Relaxed structures from a DFT study of gaseous SnMeCl; name: chloro(methyl)tin

They can include metastable forms and fragments. An ion may have rearranged or come apart. Learned potentials proposed many of the starting structures.

The cation of SnMeCl (1 C, 1 Cl, 3 H and 1 Sn atoms, charge +1, doublet), relaxed in ωB97X-D3(BJ):
6
pbc="F F F"
Sn -1.171 -0.99 0.124
C 0.187 0.769 0.207
H 0.408 0.936 -0.848
H -0.343 1.583 0.693
H 1.034 0.378 0.774
Cl -0.116 -2.676 -0.95

The anion of SnMeCl (1 C, 1 Cl, 3 H and 1 Sn atoms, charge -1, doublet), relaxed in ωB97X-D3(BJ):
6
pbc="F F F"
Sn 0.098 0.854 1.48
C 0.296 -0.609 -0.177
H 0.739 -0.129 -1.055
H -0.686 -1.002 -0.456
H 0.937 -1.444 0.13
Cl -1.383 2.33 0.078
